Relaxed surfaces of NbC (Fm-3m)

Miller indices refer to the conventional cell with roughly a = 4.5 Å. A slab's termination, or an adsorbate's site, needn't be the most stable one. Unless it was free, the lattice is the bulk crystal's, which may come from another functional.

A (100) slab with H added as an adsorbate (C16HNb16), relaxed in RPBE with the first 16 atoms held:
33
Lattice="6.3693 0 0 0 6.3693 0 0 0 21.5357" pbc="T T F"
C 1.592 1.592 6.105
C 4.777 1.592 6.105
C 1.592 4.777 6.105
C 4.777 4.777 6.105
Nb 0 0 6.286
Nb 3.185 0 6.286
Nb 0 3.185 6.286
Nb 3.185 3.185 6.286
C 0 0 8.343
C 3.185 0 8.343
C 0 3.185 8.343
C 3.185 3.185 8.343
Nb 1.592 1.592 8.459
Nb 4.777 1.592 8.459
Nb 1.592 4.777 8.459
Nb 4.777 4.777 8.459
Nb 0 6.368 10.504
Nb 0 3.183 10.583
Nb 3.185 3.184 10.605
Nb 3.185 6.369 10.583
C 1.589 1.588 10.699
C 4.78 1.588 10.699
C 1.589 4.779 10.699
C 4.78 4.779 10.699
Nb 1.616 1.615 12.755
Nb 4.754 1.615 12.755
Nb 1.616 4.753 12.755
Nb 4.754 4.753 12.755
C 3.185 0 12.929
C 0 3.185 12.929
C 3.185 3.183 12.981
C 0 6.367 13.278
H 0 0 14.403

A (100) slab with H added as an adsorbate (C16HNb16), relaxed in RPBE with the first 16 atoms held:
33
Lattice="6.3693 0 0 0 6.3693 0 0 0 21.5357" pbc="T T F"
C 1.592 1.592 6.105
C 4.777 1.592 6.105
C 1.592 4.777 6.105
C 4.777 4.777 6.105
Nb 0 0 6.286
Nb 3.185 0 6.286
Nb 0 3.185 6.286
Nb 3.185 3.185 6.286
C 0 0 8.343
C 3.185 0 8.343
C 0 3.185 8.343
C 3.185 3.185 8.343
Nb 1.592 1.592 8.459
Nb 4.777 1.592 8.459
Nb 1.592 4.777 8.459
Nb 4.777 4.777 8.459
Nb 0.054 0.054 10.594
Nb 3.13 0.054 10.594
Nb 0.054 3.13 10.594
Nb 3.13 3.13 10.594
C 1.592 1.592 10.678
C 4.777 1.592 10.702
C 1.592 4.777 10.702
C 4.777 4.777 10.685
Nb 4.777 4.777 12.713
Nb 4.777 1.592 12.768
Nb 1.592 4.777 12.768
Nb 1.592 1.592 12.94
C 3.192 3.192 12.919
C 6.362 3.192 12.919
C 3.192 6.362 12.919
C 6.362 6.362 12.919
H 1.592 1.592 14.774

A (100) slab with OH added as an adsorbate (C16HNb16O), relaxed in RPBE with the first 16 atoms held:
34
Lattice="6.3693 0 0 0 6.3693 0 0 0 21.5357" pbc="T T F"
C 1.592 1.592 6.105
C 4.777 1.592 6.105
C 1.592 4.777 6.105
C 4.777 4.777 6.105
Nb 0 0 6.286
Nb 3.185 0 6.286
Nb 0 3.185 6.286
Nb 3.185 3.185 6.286
C 0 0 8.343
C 3.185 0 8.343
C 0 3.185 8.343
C 3.185 3.185 8.343
Nb 1.592 1.592 8.459
Nb 4.777 1.592 8.459
Nb 1.592 4.777 8.459
Nb 4.777 4.777 8.459
Nb 0.053 0.052 10.589
Nb 3.124 0.059 10.59
Nb 0.06 3.125 10.598
Nb 3.131 3.131 10.588
C 1.594 1.591 10.723
C 4.777 1.592 10.693
C 1.592 4.776 10.694
C 4.778 4.775 10.676
Nb 4.776 4.777 12.699
Nb 4.773 1.591 12.753
Nb 1.592 4.781 12.753
C 3.195 3.199 12.901
C 6.359 3.194 12.918
C 3.188 6.364 12.919
C 6.354 6.357 12.901
Nb 1.588 1.596 13.086
O 1.584 1.602 15.056
H 1.021 2.189 15.579
